Relaxed surfaces of PtCu (P63/mmc)

Miller indices refer to the conventional cell with roughly a = 2.7 Å, c = 8.6 Å. A slab's termination, or an adsorbate's site, needn't be the most stable one. Unless it was free, the lattice is the bulk crystal's, which may come from another functional.

A (0001) slab (2 Cu and 2 Pt atoms), relaxed in RPBE with the first 2 atoms held:
4
Lattice="2.7528 0 0 -1.3764 2.384 0 0 0 20.7839" pbc="T T F"
Cu 0 1.589 5.889
Pt 0 0 8.048
Cu 1.376 0.795 10.236
Pt 0 0 12.392

A (0001) slab with H added as an adsorbate (8 Cu, 1 H and 8 Pt atoms), relaxed in RPBE with the first 8 atoms held:
17
Lattice="5.5057 0 0 -2.7528 4.7681 0 0 0 20.7839" pbc="T T F"
Pt 0 0 5.891
Pt 2.753 0 5.891
Pt -1.376 2.384 5.891
Pt 1.376 2.384 5.891
Cu 1.376 0.795 8.048
Cu 4.129 0.795 8.048
Cu 0 3.179 8.048
Cu 2.753 3.179 8.048
Pt 1.376 2.388 10.221
Pt 0.003 4.766 10.221
Pt 2.75 4.766 10.221
Pt -1.376 2.384 10.332
Cu 1.376 3.973 12.373
Cu 0.043 1.565 12.452
Cu 2.71 1.565 12.452
Cu -1.376 4.023 12.452
H 1.376 0.795 13.306

A (0001) slab with H added as an adsorbate (8 Cu, 1 H and 8 Pt atoms), relaxed in RPBE with the first 8 atoms held:
17
Lattice="5.5057 0 0 -2.7528 4.7681 0 0 0 20.7839" pbc="T T F"
Pt 0 0 5.891
Pt 2.753 0 5.891
Pt -1.376 2.384 5.891
Pt 1.376 2.384 5.891
Cu 1.376 0.795 8.048
Cu 4.129 0.795 8.048
Cu 0 3.179 8.048
Cu 2.753 3.179 8.048
Pt -1.376 2.384 10.175
Pt 0.001 0.001 10.271
Pt 2.751 0.001 10.271
Pt 1.376 2.382 10.271
Cu -0.051 1.619 12.439
Cu 2.804 1.619 12.439
Cu -1.376 3.915 12.439
Cu 1.376 3.973 12.423
H -1.376 2.384 13.316

A (0001) slab with H added as an adsorbate (8 Cu, 1 H and 8 Pt atoms), relaxed in RPBE with the first 8 atoms held:
17
Lattice="5.5057 0 0 -2.7528 4.7681 0 0 0 20.7839" pbc="T T F"
Cu 0 1.589 5.889
Cu 2.753 1.589 5.889
Cu -1.376 3.973 5.889
Cu 1.376 3.973 5.889
Pt 0 0 8.048
Pt 2.753 0 8.048
Pt -1.376 2.384 8.048
Pt 1.376 2.384 8.048
Cu 1.374 0.796 10.245
Cu 4.132 0.796 10.245
Cu 0 3.175 10.245
Cu 2.753 3.179 10.237
Pt 2.753 0 12.399
Pt 1.407 2.402 12.433
Pt 4.098 2.402 12.433
Pt 2.753 4.733 12.433
H 0 1.589 13.316

A (0001) slab with H added as an adsorbate (8 Cu, 1 H and 8 Pt atoms), relaxed in RPBE with the first 8 atoms held:
17
Lattice="5.5057 0 0 -2.7528 4.7681 0 0 0 20.7839" pbc="T T F"
Cu 0 1.589 5.889
Cu 2.753 1.589 5.889
Cu -1.376 3.973 5.889
Cu 1.376 3.973 5.889
Pt 0 0 8.048
Pt 2.753 0 8.048
Pt -1.376 2.384 8.048
Pt 1.376 2.384 8.048
Cu 0 3.179 10.236
Cu 1.368 0.79 10.251
Cu 4.138 0.79 10.251
Cu 2.753 3.189 10.251
Pt 2.753 0 12.404
Pt -1.376 2.384 12.404
Pt 1.376 2.384 12.404
Pt 0 0 12.511
H 0 0 14.072

A (0001) slab with CO added as an adsorbate (1 C, 8 Cu, 1 O and 8 Pt atoms), relaxed in RPBE with the first 8 atoms held:
18
Lattice="5.5057 0 0 -2.7528 4.7681 0 0 0 20.7839" pbc="T T F"
Cu 0 1.589 5.889
Cu 2.753 1.589 5.889
Cu -1.376 3.973 5.889
Cu 1.376 3.973 5.889
Pt 0 0 8.048
Pt 2.753 0 8.048
Pt -1.376 2.384 8.048
Pt 1.376 2.384 8.048
Cu 1.383 0.799 10.24
Cu 4.123 0.799 10.24
Cu 2.753 3.171 10.241
Cu 0 3.179 10.262
Pt 0 0 12.358
Pt 2.753 0.031 12.477
Pt 1.402 2.369 12.477
Pt 4.104 2.369 12.477
C 0 3.179 13.832
O 0 3.179 15.021

A (0001) slab with CO added as an adsorbate (1 C, 8 Cu, 1 O and 8 Pt atoms), relaxed in RPBE with the first 8 atoms held:
18
Lattice="5.5057 0 0 -2.7528 4.7681 0 0 0 20.7839" pbc="T T F"
Cu 0 1.589 5.889
Cu 2.753 1.589 5.889
Cu -1.376 3.973 5.889
Cu 1.376 3.973 5.889
Pt 0 0 8.048
Pt 2.753 0 8.048
Pt -1.376 2.384 8.048
Pt 1.376 2.384 8.048
Cu 1.376 0.788 10.247
Cu 4.13 0.795 10.245
Cu -0.006 3.182 10.247
Cu 2.759 3.182 10.247
Pt 1.377 2.384 12.371
Pt 2.78 0.016 12.481
Pt 5.479 0.016 12.481
Pt 4.13 2.353 12.482
C -1.374 3.973 13.842
O -1.376 3.974 15.03

A (0001) slab with CO added as an adsorbate (1 C, 8 Cu, 1 O and 8 Pt atoms), relaxed in RPBE with the first 8 atoms held:
18
Lattice="5.5057 0 0 -2.7528 4.7681 0 0 0 20.7839" pbc="T T F"
Cu 0 1.589 5.889
Cu 2.753 1.589 5.889
Cu -1.376 3.973 5.889
Cu 1.376 3.973 5.889
Pt 0 0 8.048
Pt 2.753 0 8.048
Pt -1.376 2.384 8.048
Pt 1.376 2.384 8.048
Cu 1.356 0.785 10.241
Cu -0.018 3.166 10.241
Cu 4.136 0.799 10.252
Cu 2.754 3.18 10.26
Pt 2.788 0.02 12.372
Pt 1.359 2.374 12.386
Pt -0.002 0.026 12.531
Pt -1.355 2.369 12.531
C 3.432 3.571 14.003
O 3.427 3.568 15.18

A (0001) slab with CO added as an adsorbate (1 C, 8 Cu, 1 O and 8 Pt atoms), relaxed in RPBE with the first 8 atoms held:
18
Lattice="5.5057 0 0 -2.7528 4.7681 0 0 0 20.7839" pbc="T T F"
Cu 0 1.589 5.889
Cu 2.753 1.589 5.889
Cu -1.376 3.973 5.889
Cu 1.376 3.973 5.889
Pt 0 0 8.048
Pt 2.753 0 8.048
Pt -1.376 2.384 8.048
Pt 1.376 2.384 8.048
Cu 0 3.179 10.223
Cu 1.327 0.766 10.26
Cu 4.179 0.766 10.259
Cu 2.753 3.237 10.26
Pt -1.376 2.384 12.378
Pt 1.376 2.384 12.378
Pt 0 4.767 12.379
Pt 0 0.001 12.596
C -0.002 0.003 14.49
O -0.004 0.007 15.644
